Relaxed surfaces of TiIrO4 (Cmmm)

Miller indices refer to the conventional cell with roughly a = 6.4 Å, b = 6.5 Å, c = 3.1 Å. A slab's termination, or an adsorbate's site, needn't be the most stable one. Unless it was free, the lattice is the bulk crystal's, which may come from another functional.

A (201) slab (10 Ir, 40 O and 10 Ti atoms, net moment 4.8 μB), relaxed in r2SCAN:
60
Lattice="5.4902 0 0 2.1117 10.4477 0 0 0 25.7862" pbc="T T F"
O 3.696 2.776 7.966
O 5.467 8.02 8.192
Ir 4.742 1.25 8.28
O 0.91 2.454 8.285
O 2.974 0.301 8.359
O 1.131 5.506 8.511
O 2.719 7.697 8.541
O 2.476 10.241 8.626
Ti 5.505 4.171 8.668
Ti 3.965 8.981 8.712
O 3.963 5.18 8.802
Ir 2.612 1.955 9.452
Ir 6.581 7.222 9.47
O 5.309 4.025 10.514
Ti 3.679 5.24 10.547
O 3.707 9.277 10.525
Ti 5.408 0.052 10.593
O 2.517 3.637 10.592
O 6.453 8.86 10.601
O 1.194 1.536 10.738
O 5.001 6.825 10.65
O 3.819 1.223 10.933
O 2.193 6.42 10.919
Ir 1.044 3.217 11.835
Ir 4.899 8.425 11.809
O 5.328 0.085 12.586
O 3.616 5.311 12.642
Ti 3.78 1.244 12.893
O 4.939 2.852 12.923
O 6.372 4.897 12.874
Ti 2.091 6.468 12.893
O 3.299 8.039 12.912
O 4.732 10.084 12.863
O 6.055 7.626 13.144
O 2.232 2.404 13.201
Ir 4.773 4.512 13.977
Ir 3.137 9.72 13.951
O 3.741 1.266 14.853
O 1.988 6.516 14.867
O 0.876 0.952 15.048
O 4.671 6.111 15.136
Ti 2.152 2.437 15.193
O 3.219 4.076 15.185
Ti 5.992 7.697 15.24
O 7.155 9.3 15.194
O 5.964 3.66 15.262
O 4.363 8.912 15.272
Ir 4.948 0.534 16.334
Ir 3.091 5.714 16.316
O 5.709 7.757 16.985
Ti 5.707 3.956 17.074
Ti 4.166 8.766 17.118
O 1.706 2.696 17.16
O 1.462 5.24 17.245
O 3.051 7.43 17.275
O 4.586 2.188 17.427
O 1.159 0.035 17.501
Ir 2.818 1.239 17.507
O 4.205 4.917 17.595
O 5.975 10.161 17.821

A (100) slab (4 Ir, 16 O and 4 Ti atoms, net moment 0.8 μB), relaxed in r2SCAN:
24
Lattice="3.0643 0 0 0 6.4603 0 0 0 26.8124" pbc="T T F"
O 1.532 0 7.367
Ti 0 0 8.397
O 0 2.002 8.554
O 0 4.458 8.554
Ir 1.532 3.23 8.679
O 1.532 0 9.821
O 1.532 3.23 10.566
Ir 1.532 0 11.727
O 0 1.261 11.773
O 0 5.199 11.773
Ti 0 3.23 11.88
O 1.532 3.23 13.041
O 1.532 0 13.772
Ti 0 0 14.932
O 0 1.969 15.039
O 0 4.491 15.039
Ir 1.532 3.23 15.085
O 1.532 0 16.246
O 1.532 3.23 16.991
Ir 1.532 0 18.133
O 0 1.228 18.258
O 0 5.232 18.258
Ti 0 3.23 18.415
O 1.532 3.23 19.445

A (111) slab (5 Ir, 20 O and 5 Ti atoms, net moment 1.4 μB), relaxed in r2SCAN:
30
Lattice="4.5555 0 0 0.0254 5.4901 0 0 0 26.4331" pbc="T T F"
O 0.854 2.216 7.415
O 1.334 4.943 7.388
Ir 2.151 0.983 8.132
Ti 0.213 3.701 8.232
O 3.143 2.593 8.853
O 3.641 5.347 8.93
O 1.406 1.17 9.9
O 0.896 3.902 9.934
Ti 4.438 0.017 10.645
Ir 2.304 2.737 10.664
O 3.696 1.592 11.444
O 3.173 4.334 11.45
O 0.864 0.124 12.429
O 1.415 2.853 12.449
Ti 4.555 1.71 13.217
Ir 2.29 4.455 13.217
O 3.14 0.568 13.984
O 3.691 3.297 14.004
O 0.86 1.829 14.989
O 1.408 4.577 14.983
Ir 2.251 0.684 15.769
Ti 0.117 3.404 15.788
O 3.149 2.251 16.533
O 3.685 5.009 16.499
O 0.94 3.564 17.503
O 1.412 0.827 17.58
Ti 4.368 5.21 18.202
Ir 2.404 2.438 18.301
O 3.702 1.205 19.018
O 3.247 3.967 19.045

A (241) slab (8 Ir, 32 O and 8 Ti atoms, net moment 1.8 μB), relaxed in r2SCAN with the first 18 atoms held:
48
Lattice="5.4902 0 0 -0.3382 8.8724 0 0 0 25.0037" pbc="T T F"
Ir 0.686 5.527 10.763
O 4.582 4.408 11.126
O 1.579 0.222 11.266
Ti 1.71 2.182 11.416
O 1.841 4.142 11.566
O 3.991 8.828 11.706
Ir 2.396 7.709 12.069
O 0.802 6.59 12.432
O 3.29 2.404 12.572
Ti 3.421 4.364 12.721
O 3.552 6.323 12.871
O 0.549 2.138 13.011
Ir 4.445 1.019 13.374
O 2.512 8.772 13.737
O 5 4.586 13.877
Ti 5.131 6.546 14.027
O -0.228 8.505 14.177
O 2.26 4.32 14.317
O 1.892 2.806 7.096
O 2.201 6.307 7.447
Ti 1.953 4.47 7.812
O 4.42 2.296 7.854
Ir 2.773 1.339 8.065
O 1.194 0.261 8.476
O 3.463 4.755 8.777
Ti 3.292 6.82 8.849
O 3.558 8.683 8.84
O 0.637 4.426 9.085
Ir 4.536 3.28 9.481
O 2.91 2.197 9.802
O 5.047 6.905 9.812
Ti -0.192 8.846 9.894
O 0.163 1.945 10.317
O 2.263 6.674 10.354
Ir 0.682 3.239 14.711
O 4.576 2.085 15.101
O 1.298 6.785 15.093
Ti 1.182 8.678 15.318
O 1.843 1.764 15.553
O 4.07 6.567 15.694
Ir 2.395 5.402 15.999
O 0.815 4.317 16.298
Ti 3.366 2.254 16.487
O 0.036 8.575 16.759
O 3.392 3.958 16.903
Ir 3.748 8.027 17.022
O 2.524 6.71 17.44
O 3.575 0.808 17.712

A (110) slab (3 Ir, 12 O and 3 Ti atoms, net moment 1.3 μB), relaxed in r2SCAN with the first 8 atoms held:
18
Lattice="3.0643 0 0 0 4.5555 0 0 0 27.8524" pbc="T T F"
O 0 3.182 11.392
O 1.532 0.898 11.905
Ti 0 0.025 12.783
O 1.532 3.708 13.661
O 0 1.425 14.175
Ir 1.532 2.316 15.061
O 0 3.207 15.947
O 1.532 0.924 16.461
O 1.532 0.649 7.3
Ti 0 0.152 8.225
O 1.532 3.587 9.048
O 0 1.398 9.603
Ir 1.532 2.313 10.504
Ti 0 0.081 17.309
O 1.532 3.714 18.217
O 0 1.446 18.709
Ir 1.532 2.39 19.613
O 0 2.977 20.606

A (120) slab (8 Ir, 32 O and 8 Ti atoms, net moment 4.2 μB), relaxed in r2SCAN with the first 20 atoms held:
48
Lattice="3.0643 0 0 0 14.3815 0 0 0 27.9225" pbc="T T F"
O 0 10.947 11.679
O 1.532 13.276 11.915
O 1.532 5.427 12.246
O 0 7.755 12.481
Ti 0 4.321 12.802
Ir 1.532 11.512 12.802
O 0 0.886 13.122
O 1.532 3.215 13.358
O 1.532 9.748 13.689
O 0 12.076 13.924
Ir 1.532 1.451 14.245
Ti 0 8.642 14.245
O 0 5.207 14.565
O 1.532 7.536 14.801
O 1.532 14.069 15.131
O 0 2.016 15.367
Ir 1.532 5.772 15.688
Ti 0 12.963 15.688
O 0 9.528 16.008
O 1.532 11.857 16.244
O 0 12.741 7.299
Ir 1.532 12.882 8.437
O 0 2.567 8.776
O 1.532 11.093 9.222
O 0 13.406 9.644
Ir 1.532 2.818 9.905
Ti 0 10.116 10.082
O 0 6.649 10.252
O 1.532 8.962 10.345
O 1.532 1.106 10.782
O 0 3.426 11.046
Ir 1.532 7.157 11.318
Ti 0 14.334 11.376
O 1.532 4.042 16.675
O 0 6.339 16.841
Ti 0 2.828 16.992
Ir 1.532 10.072 17.122
O 0 13.882 17.473
O 1.532 1.902 17.755
O 1.532 8.405 18.106
O 0 10.652 18.264
Ti 0 7.088 18.539
Ir 1.532 0.064 18.65
O 1.532 6.316 19.255
O 1.532 12.727 19.537
O 0 0.645 19.661
Ti 0 11.413 19.957
O 1.532 10.65 20.684

A (130) slab (5 Ir, 20 O and 5 Ti atoms, net moment 3.6 μB), relaxed in r2SCAN with the first 12 atoms held:
30
Lattice="3.0643 0 0 0 10.1636 0 0 0 25.473" pbc="T T F"
Ir 1.532 1.027 10.806
O 1.532 9.318 11.434
O 0 4.699 11.656
Ti 0 8.145 11.827
O 0 1.426 11.998
O 1.532 6.971 12.22
Ir 1.532 5.099 12.848
O 1.532 3.227 13.475
O 0 8.772 13.698
Ti 0 2.053 13.869
O 0 5.498 14.039
O 1.532 0.879 14.262
O 1.532 0.981 7.2
O 0 6.659 7.595
Ti 0 0.115 7.805
O 1.532 8.921 8.036
Ir 1.532 7.095 8.678
O 1.532 5.149 9.306
O 0 0.637 9.585
Ti 0 4.124 9.928
O 0 7.492 9.922
O 1.532 2.88 10.07
Ir 1.532 9.197 14.934
O 1.532 7.271 15.643
O 0 2.749 15.722
Ti 0 6.09 15.743
O 0 9.553 16.063
O 1.532 4.999 16.452
Ir 1.532 3.117 16.973
O 0 3.121 18.124
